Relaxed structures from a DFT study of the reaction O-H* + SiMe(OMe)3 → O-SiMe(OMe)2* + MeOH (first ligand exchange) on amorphous SiO2 with 4.1 OH per nm²

They can include metastable forms, forms that only their symmetry keeps from distorting, and reference structures, such as a clean host or a free molecule. Many lattices were held, and may come from another functional. Learned potentials proposed many of the starting structures, and made any amorphous part.

A slab (4 C, 24 H, 63 O and 30 Si atoms), relaxed in r2SCAN+rVV10 with the first 34 atoms held:
121
Lattice="12.0481 0 0 -0.1842 12.0409 0 0 0 30" pbc="T T F"
H 6.495 8.504 6
H 1.397 2.37 6.221
H 5.891 4.253 6.189
H 11.44 11.547 6.236
O 0.269 11.59 6.618
O 0.771 2.226 6.933
O 8.161 3.645 7.092
H 10.634 4.226 7.212
Si 6.606 3.958 7.436
Si 6.571 8.685 7.449
Si 0.771 0.764 7.654
O 7.192 10.182 7.744
H 2.94 4.14 7.884
Si 9.444 3.98 8.027
O 5.941 2.668 8.148
O 7.549 7.546 8.092
O 5.076 8.57 8.086
O 2.237 0.405 8.21
O 6.488 5.182 8.481
O 9.145 0.083 8.704
O 11.695 0.874 8.784
O 9.067 5.368 8.81
O 3.884 10.753 8.875
O 9.703 2.679 8.951
Si 7.654 6.183 8.968
Si 7.948 10.878 9
Si 3.326 0.06 9.346
Si 10.2 1.178 9.301
Si 4.285 9.267 9.312
O 8.806 9.659 9.647
O 2.968 8.441 9.835
O 6.863 11.426 10.101
O 5.329 9.28 10.562
O 2.308 11.819 10.685
Si 3.021 4.3 9.33
O 3.027 5.897 9.46
O 4.473 1.162 9.661
Si 5.37 2.513 9.672
O 4.385 3.744 9.993
O 1.805 3.616 10.16
O 7.314 6.419 10.535
Si 2.856 7.021 10.575
O 6.533 2.618 10.814
O 10.354 1.093 10.903
Si 9.199 9.466 11.211
O 1.414 6.784 11.282
O 10.692 9.984 11.469
O 11.727 3.278 11.554
O 4.135 7.033 11.588
Si 1.293 3.323 11.671
O 9.005 7.951 11.709
Si 7.114 11.487 11.705
O 9.049 3.175 11.783
Si 10.458 2.353 11.927
Si 4.966 8.405 11.914
O 7.977 0.855 12.038
Si 7.617 2.428 12.013
Si 7.656 7.079 11.963
Si 2.007 0.29 12.136
O 8.177 10.348 12.101
O 1.955 1.926 12.209
O 0.327 11.802 12.359
O 6.411 7.998 12.495
O 1.678 4.577 12.666
O 5.872 11.331 12.733
Si 1.171 6.133 12.754
Si 11.427 10.578 12.78
O 3.977 9.268 12.853
O 7.934 6.037 13.162
O 11.705 6.187 13.346
O 0.267 9.333 13.313
O 2.764 11.638 13.266
O 10.741 1.816 13.415
O 7.137 2.752 13.525
O 1.969 7.18 13.727
O 10.336 11.198 13.822
Si 3.378 10.294 13.952
Si 1.179 8.482 14.349
Si 5.967 11.283 14.385
Si 10.336 0.658 14.479
H 8.021 10.39 14.516
H 1.676 2.304 14.746
Si 8.252 6.445 14.717
O 9.688 7.225 14.716
O 8.783 0.957 14.827
Si 11.187 6.66 14.838
Si 7.416 1.854 14.88
O 2.294 9.514 14.883
O 7.13 10.249 14.864
O 4.574 10.703 14.942
O 6.256 0.73 14.972
H 7.005 8.28 15.149
H 3.34 2.534 15.301
O 7.099 7.342 15.382
O 0.14 7.826 15.41
C 2.346 2.188 15.601
O 8.433 5.092 15.607
O 11.298 0.641 15.755
H 2.416 1.119 15.822
H 9.352 4.958 15.906
O 11.15 5.409 15.868
H 3.148 5.678 15.877
H 7.609 3.706 16.055
O 7.321 2.777 16.182
H -0.024 5.129 16.238
H 11.539 1.429 16.286
O 1.521 4.741 16.786
C 2.602 5.688 16.824
Si 1.703 3.123 17.04
H 2.171 6.677 16.981
O 0.155 2.62 17.284
H 3.279 5.449 17.647
H 4.166 1.661 17.906
H 10.416 2.572 18.283
H 11.222 4.16 18.294
O 2.624 2.987 18.372
C 11.378 3.08 18.363
C 3.414 1.838 18.681
H 2.79 0.945 18.789
H 11.84 2.839 19.323
H 3.922 2.031 19.626

A slab (3 C, 20 H, 62 O and 30 Si atoms), relaxed in r2SCAN+rVV10 with the first 34 atoms held:
115
Lattice="12.0481 0 0 -0.1842 12.0409 0 0 0 30" pbc="T T F"
H 6.495 8.504 6
H 1.397 2.37 6.221
H 5.891 4.253 6.189
H 11.44 11.547 6.235
O 0.269 11.591 6.618
O 0.771 2.226 6.933
O 8.161 3.645 7.092
H 10.633 4.226 7.212
Si 6.606 3.958 7.436
Si 6.571 8.685 7.449
Si 0.771 0.764 7.654
O 7.192 10.182 7.744
H 2.94 4.14 7.884
Si 9.444 3.98 8.027
O 5.941 2.668 8.148
O 7.549 7.546 8.092
O 5.076 8.57 8.086
O 2.237 0.405 8.21
O 6.488 5.182 8.481
O 9.145 0.083 8.704
O 11.695 0.874 8.784
O 9.067 5.368 8.81
O 3.884 10.753 8.875
O 9.703 2.679 8.951
Si 7.654 6.183 8.968
Si 7.948 10.878 9.001
Si 3.326 0.06 9.346
Si 10.2 1.178 9.301
Si 4.285 9.267 9.312
O 8.806 9.659 9.647
O 2.968 8.441 9.835
O 6.863 11.426 10.101
O 5.329 9.28 10.562
O 2.308 11.819 10.685
Si 3.018 4.294 9.329
O 3.005 5.889 9.463
O 4.47 1.166 9.661
Si 5.367 2.515 9.67
O 4.389 3.751 9.99
O 1.813 3.577 10.148
O 7.319 6.415 10.537
Si 2.847 7.021 10.574
O 6.53 2.617 10.811
O 10.354 1.094 10.901
Si 9.195 9.469 11.216
O 1.401 6.789 11.279
O 11.731 3.283 11.541
O 10.683 9.988 11.501
O 4.13 7.03 11.581
Si 1.299 3.309 11.662
O 9.001 7.955 11.708
Si 7.109 11.492 11.706
O 9.044 3.185 11.762
Si 10.453 2.368 11.906
Si 4.962 8.401 11.911
O 7.975 0.861 12.04
Si 7.616 2.434 12.008
Si 7.656 7.079 11.966
Si 2.006 0.276 12.141
O 8.175 10.357 12.105
O 1.944 1.912 12.224
O 0.331 11.778 12.374
O 6.407 7.996 12.489
O 1.703 4.57 12.635
Si 1.178 6.119 12.745
O 5.863 11.337 12.727
Si 11.424 10.566 12.815
O 3.972 9.263 12.85
O 7.944 6.051 13.172
O 2.758 11.626 13.277
O 10.726 1.833 13.396
O 11.722 6.123 13.36
O 0.23 9.311 13.373
O 7.145 2.766 13.519
O 1.973 7.169 13.714
O 10.36 11.222 13.873
Si 3.372 10.277 13.959
Si 1.173 8.443 14.375
Si 5.955 11.295 14.38
Si 10.318 0.697 14.468
H 8.021 10.43 14.51
Si 8.252 6.476 14.729
O 9.718 7.201 14.741
O 8.773 0.965 14.837
H 1.994 2.435 14.84
Si 7.402 1.87 14.879
Si 11.199 6.58 14.858
O 2.287 9.493 14.887
O 7.134 10.277 14.859
O 4.571 10.698 14.94
O 6.243 0.746 14.954
H 7.045 8.358 15.132
H 2.164 4.119 15.373
O 7.119 7.417 15.358
O 0.162 7.74 15.432
O 8.372 5.13 15.637
O 11.273 0.836 15.749
C 1.886 3.114 15.691
H 11.725 4.558 15.92
H 9.299 4.982 15.919
O 11.084 5.312 15.852
H 7.566 3.736 16.049
O 0.523 3.15 16.144
O 7.323 2.792 16.178
H 2.454 0.197 16.487
H 2.545 2.798 16.503
H 0.839 11.206 16.743
Si 11.874 1.842 16.892
C 1.508 11.932 17.214
H 9.754 2.957 17.422
O 0.966 1.019 17.695
C 10.558 2.481 17.992
H 2.004 11.464 18.064
H 10.106 1.66 18.555
H 10.953 3.209 18.705

A slab (3 C, 20 H, 62 O and 30 Si atoms), relaxed in r2SCAN+rVV10 with the first 34 atoms held:
115
Lattice="12.0481 0 0 -0.1842 12.0409 0 0 0 30" pbc="T T F"
H 6.495 8.504 6
H 1.397 2.37 6.221
H 5.891 4.253 6.189
H 11.44 11.547 6.235
O 0.269 11.591 6.618
O 0.771 2.226 6.933
O 8.161 3.645 7.092
H 10.633 4.226 7.212
Si 6.606 3.958 7.436
Si 6.571 8.685 7.449
Si 0.771 0.764 7.654
O 7.192 10.182 7.744
H 2.94 4.14 7.884
Si 9.444 3.98 8.027
O 5.941 2.668 8.148
O 7.549 7.546 8.092
O 5.076 8.57 8.086
O 2.237 0.405 8.21
O 6.488 5.182 8.481
O 9.145 0.083 8.704
O 11.695 0.874 8.784
O 9.067 5.368 8.81
O 3.884 10.753 8.875
O 9.703 2.679 8.951
Si 7.654 6.183 8.968
Si 7.948 10.878 9.001
Si 3.326 0.06 9.346
Si 10.2 1.178 9.301
Si 4.285 9.267 9.312
O 8.806 9.659 9.647
O 2.968 8.441 9.835
O 6.863 11.426 10.101
O 5.329 9.28 10.562
O 2.308 11.819 10.685
Si 3.019 4.29 9.327
O 3.009 5.887 9.451
O 4.469 1.166 9.66
Si 5.366 2.515 9.669
O 4.39 3.752 9.99
O 1.817 3.572 10.149
O 7.322 6.416 10.537
Si 2.851 7.016 10.564
O 6.525 2.615 10.811
O 10.35 1.096 10.901
Si 9.191 9.476 11.22
O 1.401 6.783 11.257
O 11.731 3.284 11.531
O 10.669 10.012 11.531
O 4.133 7.022 11.571
O 9.034 3.192 11.748
Si 1.299 3.304 11.663
O 9.004 7.959 11.71
Si 7.102 11.493 11.707
Si 10.445 2.38 11.895
Si 4.962 8.394 11.907
O 7.967 0.861 12.047
Si 7.61 2.436 12.008
Si 7.66 7.079 11.966
Si 2.008 0.273 12.143
O 8.165 10.357 12.108
O 1.946 1.91 12.231
O 0.334 11.779 12.393
O 6.407 7.991 12.489
O 1.705 4.57 12.629
Si 1.174 6.117 12.723
O 5.853 11.332 12.723
O 3.969 9.247 12.849
Si 11.41 10.585 12.847
O 7.95 6.048 13.17
O 11.712 6.122 13.324
O 2.763 11.612 13.271
O 10.704 1.86 13.388
O 0.192 9.317 13.413
O 7.139 2.774 13.519
O 1.961 7.173 13.691
O 10.369 11.264 13.918
Si 3.369 10.26 13.959
Si 1.159 8.432 14.378
Si 5.948 11.289 14.376
Si 10.31 0.75 14.487
H 8.025 10.455 14.54
Si 8.252 6.46 14.73
Si 11.2 6.544 14.833
O 9.723 7.175 14.754
O 6.228 0.743 14.942
O 8.76 0.991 14.855
Si 7.377 1.878 14.882
O 2.28 9.478 14.883
O 7.131 10.279 14.859
O 4.569 10.681 14.938
H 2.682 3.296 15.084
H 7.048 8.345 15.131
O 7.123 7.405 15.362
O 0.168 7.689 15.431
H 2.405 0.619 15.61
H 1.904 4.805 15.609
O 8.36 5.109 15.634
O 0.705 3.128 15.722
H 11.7 4.449 15.704
O 11.238 0.98 15.773
C 2.007 3.738 15.82
O 11.104 5.236 15.785
H 9.286 4.928 15.891
H 7.527 3.729 16.07
O 7.25 2.794 16.182
C 1.931 0.667 16.595
Si 0.421 1.707 16.551
H 2.429 3.624 16.823
H 1.503 11.687 16.901
H 2.671 1.056 17.299
H 9.951 2.341 17.836
O 12.007 2.033 18.068
H 10.919 3.805 18.174
C 10.808 2.738 18.391
H 10.624 2.611 19.458

A slab (3 C, 20 H, 62 O and 30 Si atoms), relaxed in r2SCAN+rVV10 with the first 34 atoms held:
115
Lattice="12.0481 0 0 -0.1842 12.0409 0 0 0 30" pbc="T T F"
H 6.495 8.504 6
H 1.397 2.37 6.221
H 5.891 4.253 6.189
H 11.44 11.547 6.235
O 0.269 11.591 6.618
O 0.771 2.226 6.933
O 8.161 3.645 7.092
H 10.633 4.226 7.212
Si 6.606 3.958 7.436
Si 6.571 8.685 7.449
Si 0.771 0.764 7.654
O 7.192 10.182 7.744
H 2.94 4.14 7.884
Si 9.444 3.98 8.027
O 5.941 2.668 8.148
O 7.549 7.546 8.092
O 5.076 8.57 8.086
O 2.237 0.405 8.21
O 6.488 5.182 8.481
O 9.145 0.083 8.704
O 11.695 0.874 8.784
O 9.067 5.368 8.81
O 3.884 10.753 8.875
O 9.703 2.679 8.951
Si 7.654 6.183 8.968
Si 7.948 10.878 9.001
Si 3.326 0.06 9.346
Si 10.2 1.178 9.301
Si 4.285 9.267 9.312
O 8.806 9.659 9.647
O 2.968 8.441 9.835
O 6.863 11.426 10.101
O 5.329 9.28 10.562
O 2.308 11.819 10.685
Si 3.02 4.295 9.329
O 3.013 5.891 9.459
O 4.47 1.165 9.66
Si 5.367 2.514 9.669
O 4.389 3.749 9.991
O 1.813 3.587 10.152
O 7.32 6.416 10.537
Si 2.85 7.02 10.572
O 6.533 2.613 10.805
O 10.355 1.095 10.902
Si 9.195 9.469 11.215
O 1.402 6.785 11.271
O 11.732 3.283 11.544
O 10.68 9.998 11.499
O 4.131 7.029 11.58
Si 1.3 3.314 11.665
O 9.003 7.955 11.71
Si 7.109 11.491 11.705
O 9.044 3.184 11.763
Si 10.454 2.369 11.908
Si 4.963 8.4 11.912
O 7.977 0.858 12.043
Si 7.616 2.432 12.004
Si 7.658 7.076 11.969
Si 2.007 0.281 12.14
O 8.172 10.352 12.106
O 1.949 1.917 12.223
O 0.329 11.79 12.377
O 6.408 7.993 12.491
O 1.699 4.576 12.641
Si 1.174 6.127 12.742
O 5.862 11.332 12.723
O 3.972 9.264 12.848
Si 11.418 10.578 12.813
O 7.946 6.043 13.17
O 2.761 11.63 13.274
O 10.725 1.837 13.401
O 11.717 6.135 13.353
O 0.224 9.324 13.369
O 7.133 2.767 13.51
O 1.967 7.181 13.706
O 10.345 11.233 13.866
Si 3.372 10.279 13.957
Si 1.168 8.455 14.37
Si 5.957 11.287 14.376
Si 10.306 0.704 14.472
H 8.013 10.397 14.465
Si 8.26 6.449 14.731
O 9.713 7.199 14.74
O 6.239 0.739 14.949
O 8.767 0.994 14.854
Si 7.381 1.88 14.875
Si 11.199 6.59 14.854
O 2.283 9.501 14.882
O 7.138 10.273 14.855
O 4.573 10.692 14.939
H 1.91 2.11 14.965
H 7.033 8.312 15.139
H 2.177 3.851 15.167
O 7.117 7.375 15.372
O 0.156 7.754 15.426
O 8.393 5.096 15.626
C 1.868 2.939 15.678
O 11.267 0.819 15.759
H 11.735 4.583 15.935
H 9.312 4.937 15.928
O 11.096 5.329 15.852
H 7.557 3.732 16.051
O 7.241 2.808 16.165
O 0.531 3.13 16.161
H 2.553 2.744 16.507
Si 11.738 1.909 16.884
O 10.453 2.701 17.482
H 1.553 0.507 17.656
H 9.038 1.197 17.804
C 0.702 1.007 18.127
C 9.479 2.062 18.31
H 8.685 2.78 18.507
H 0.104 0.231 18.613
H 1.083 1.679 18.9
H 9.928 1.745 19.258

A slab (3 C, 20 H, 62 O and 30 Si atoms), relaxed in r2SCAN+rVV10 with the first 34 atoms held:
115
Lattice="12.0481 0 0 -0.1842 12.0409 0 0 0 30" pbc="T T F"
H 6.495 8.504 6
H 1.397 2.37 6.221
H 5.891 4.253 6.189
H 11.44 11.547 6.236
O 0.269 11.59 6.618
O 0.771 2.226 6.933
O 8.161 3.645 7.092
H 10.634 4.226 7.212
Si 6.606 3.958 7.436
Si 6.571 8.685 7.449
Si 0.771 0.764 7.654
O 7.192 10.182 7.744
H 2.94 4.14 7.884
Si 9.444 3.98 8.027
O 5.941 2.668 8.148
O 7.549 7.546 8.092
O 5.076 8.57 8.086
O 2.237 0.405 8.21
O 6.488 5.182 8.481
O 9.145 0.083 8.704
O 11.695 0.874 8.784
O 9.067 5.368 8.81
O 3.884 10.753 8.875
O 9.703 2.679 8.951
Si 7.654 6.183 8.968
Si 7.948 10.878 9
Si 3.326 0.06 9.346
Si 10.2 1.178 9.301
Si 4.285 9.267 9.312
O 8.806 9.659 9.647
O 2.968 8.441 9.835
O 6.863 11.426 10.101
O 5.329 9.28 10.562
O 2.308 11.819 10.685
Si 3.021 4.296 9.328
O 3.043 5.894 9.437
O 4.474 1.161 9.66
Si 5.368 2.512 9.67
O 4.384 3.741 9.994
O 1.806 3.616 10.164
O 7.328 6.419 10.54
Si 2.867 7.013 10.557
O 6.529 2.616 10.811
O 10.339 1.086 10.904
O 1.416 6.774 11.24
Si 9.198 9.471 11.214
O 11.721 3.262 11.542
O 10.684 10.001 11.484
O 4.141 7.021 11.573
Si 1.286 3.315 11.671
O 9.006 7.959 11.724
Si 7.105 11.482 11.704
O 9.036 3.174 11.776
Si 10.443 2.352 11.921
Si 4.961 8.398 11.908
Si 7.605 2.429 12.015
Si 7.658 7.081 11.973
Si 2.006 0.287 12.14
O 7.953 0.853 12.057
O 8.177 10.354 12.103
O 1.956 1.926 12.222
O 0.321 11.811 12.364
O 6.406 7.996 12.492
O 1.648 4.58 12.661
Si 1.151 6.14 12.709
O 5.852 11.297 12.711
O 3.951 9.25 12.836
Si 11.417 10.593 12.797
O 7.939 6.049 13.181
O 11.665 6.233 13.245
O 0.245 9.345 13.334
O 2.755 11.623 13.273
O 10.713 1.83 13.417
O 7.123 2.762 13.525
O 1.941 7.175 13.696
Si 3.364 10.27 13.949
O 10.336 11.219 13.853
Si 1.161 8.468 14.346
Si 5.953 11.256 14.362
Si 10.31 0.684 14.491
H 8.032 10.428 14.493
O 8.755 0.967 14.843
Si 8.213 6.438 14.75
Si 11.22 6.595 14.783
O 9.703 7.101 14.828
O 7.147 10.257 14.843
O 6.223 0.708 14.925
Si 7.372 1.841 14.869
O 2.282 9.491 14.882
O 4.576 10.655 14.93
H 7.072 8.377 15.112
H 1.68 3.444 15.264
O 7.12 7.439 15.361
O 0.123 7.785 15.391
O 8.202 5.075 15.626
O 11.437 5.255 15.646
O 11.262 0.729 15.782
H 7.385 3.7 16.009
H 1.849 1.877 16.091
H 11.52 1.591 16.167
O 7.22 2.747 16.179
C 1.613 2.932 16.228
H 8.912 4.875 16.27
O 0.276 3.013 16.751
H 2.326 3.371 16.931
Si 11.584 4.449 17.039
O 10.038 4.088 17.427
H 1.43 5.717 17.941
H 8.622 2.841 18.22
C 0.432 5.446 18.296
H 10.291 2.263 18.407
C 9.645 3.144 18.437
H 11.943 6.378 18.493
H 0.545 4.909 19.242
H 9.699 3.61 19.424

A slab (3 C, 20 H, 62 O and 30 Si atoms), relaxed in r2SCAN+rVV10 with the first 34 atoms held:
115
Lattice="12.0481 0 0 -0.1842 12.0409 0 0 0 30" pbc="T T F"
H 6.495 8.504 6
H 1.397 2.37 6.221
H 5.891 4.253 6.189
H 11.44 11.547 6.235
O 0.269 11.591 6.618
O 0.771 2.226 6.933
O 8.161 3.645 7.092
H 10.633 4.226 7.212
Si 6.606 3.958 7.436
Si 6.571 8.685 7.449
Si 0.771 0.764 7.654
O 7.192 10.182 7.744
H 2.94 4.14 7.884
Si 9.444 3.98 8.027
O 5.941 2.668 8.148
O 7.549 7.546 8.092
O 5.076 8.57 8.086
O 2.237 0.405 8.21
O 6.488 5.182 8.481
O 9.145 0.083 8.704
O 11.695 0.874 8.784
O 9.067 5.368 8.81
O 3.884 10.753 8.875
O 9.703 2.679 8.951
Si 7.654 6.183 8.968
Si 7.948 10.878 9.001
Si 3.326 0.06 9.346
Si 10.2 1.178 9.301
Si 4.285 9.267 9.312
O 8.806 9.659 9.647
O 2.968 8.441 9.835
O 6.863 11.426 10.101
O 5.329 9.28 10.562
O 2.308 11.819 10.685
Si 3.018 4.295 9.328
O 3.005 5.89 9.465
O 4.471 1.165 9.662
Si 5.367 2.515 9.669
O 4.387 3.75 9.991
O 1.809 3.579 10.142
O 7.319 6.415 10.537
Si 2.846 7.022 10.576
O 6.534 2.62 10.804
O 10.357 1.095 10.902
Si 9.195 9.472 11.217
O 1.4 6.789 11.281
O 11.733 3.283 11.547
O 10.681 9.995 11.506
O 4.129 7.031 11.582
Si 1.301 3.31 11.657
O 9.002 7.957 11.709
Si 7.109 11.493 11.706
O 9.048 3.184 11.771
Si 10.457 2.366 11.912
Si 4.96 8.402 11.912
O 7.976 0.862 12.036
Si 7.616 2.435 12.003
Si 7.656 7.081 11.966
Si 2.01 0.276 12.142
O 8.174 10.358 12.106
O 1.946 1.913 12.216
O 0.335 11.777 12.382
O 6.407 7.998 12.489
O 1.709 4.569 12.632
Si 1.18 6.117 12.749
O 5.864 11.342 12.728
O 3.973 9.266 12.85
Si 11.425 10.567 12.822
O 7.942 6.054 13.173
O 2.766 11.629 13.275
O 10.735 1.833 13.404
O 11.726 6.109 13.37
O 0.222 9.307 13.378
O 7.132 2.768 13.51
O 1.972 7.17 13.714
O 10.362 11.227 13.881
Si 3.372 10.279 13.962
Si 1.173 8.444 14.378
Si 5.954 11.297 14.381
Si 10.312 0.699 14.475
H 8.025 10.44 14.511
H 1.521 2.491 14.63
Si 8.252 6.485 14.727
O 9.721 7.203 14.736
O 8.763 0.972 14.826
Si 7.392 1.875 14.87
Si 11.2 6.579 14.862
O 2.287 9.493 14.883
O 7.138 10.285 14.861
O 4.574 10.694 14.941
O 6.236 0.749 14.957
H 7.046 8.37 15.125
O 7.123 7.431 15.357
O 0.166 7.734 15.436
H 2.166 3.931 15.453
C 1.703 2.955 15.601
O 8.366 5.142 15.642
O 11.24 0.844 15.777
H 9.292 4.995 15.927
O 11.066 5.32 15.868
H 7.562 3.75 16.026
H 11.7 4.568 15.978
H 2.374 2.319 16.183
O 7.32 2.806 16.163
O 0.463 3.148 16.302
Si 11.729 1.843 16.965
H 9.526 2.882 17.335
O 0.753 0.956 17.803
C 10.339 2.506 17.962
H 9.913 1.712 18.583
H 10.668 3.315 18.619
H 1.957 2.381 18.743
C 1.415 1.454 18.96
H 2.13 0.7 19.288
H 0.703 1.644 19.771
